Relaxed surfaces of Rh3Pb3Bi4 (I4/mcm)

Miller indices refer to the conventional cell with roughly a = 6.7 Å, c = 41.0 Å. A slab's termination, or an adsorbate's site, needn't be the most stable one. Unless it was free, the lattice is the bulk crystal's, which may come from another functional.

A (001) slab (16 Bi, 12 Pb and 12 Rh atoms), relaxed in r2SCAN+rVV10:
40
Lattice="6.6884 0 0 0 6.6884 0 0 0 32.3221" pbc="T T F"
Bi 4.501 1.157 7.223
Bi 1.157 2.187 7.223
Bi 5.532 4.501 7.223
Bi 2.187 5.532 7.223
Rh 0 0 8.73
Rh 3.344 3.344 8.73
Pb 2.248 1.097 10.145
Pb 5.592 2.248 10.145
Pb 1.097 4.441 10.145
Pb 4.441 5.592 10.145
Rh 0 0 11.708
Rh 3.344 3.344 11.708
Bi 4.457 1.113 13.171
Bi 1.113 2.232 13.171
Bi 5.576 4.457 13.171
Bi 2.232 5.576 13.171
Rh 0 0 14.681
Rh 3.344 3.344 14.681
Pb 2.247 1.097 16.161
Pb 5.591 2.247 16.161
Pb 1.097 4.441 16.161
Pb 4.441 5.591 16.161
Rh 0 0 17.641
Rh 3.344 3.344 17.641
Bi 4.457 1.113 19.152
Bi 1.113 2.232 19.152
Bi 5.576 4.457 19.152
Bi 2.232 5.576 19.152
Rh 0 0 20.614
Rh 3.344 3.344 20.614
Pb 2.248 1.097 22.177
Pb 5.592 2.248 22.177
Pb 1.097 4.441 22.177
Pb 4.441 5.592 22.177
Rh 0 0 23.592
Rh 3.344 3.344 23.592
Bi 4.501 1.157 25.099
Bi 1.157 2.187 25.099
Bi 5.532 4.501 25.099
Bi 2.187 5.532 25.099
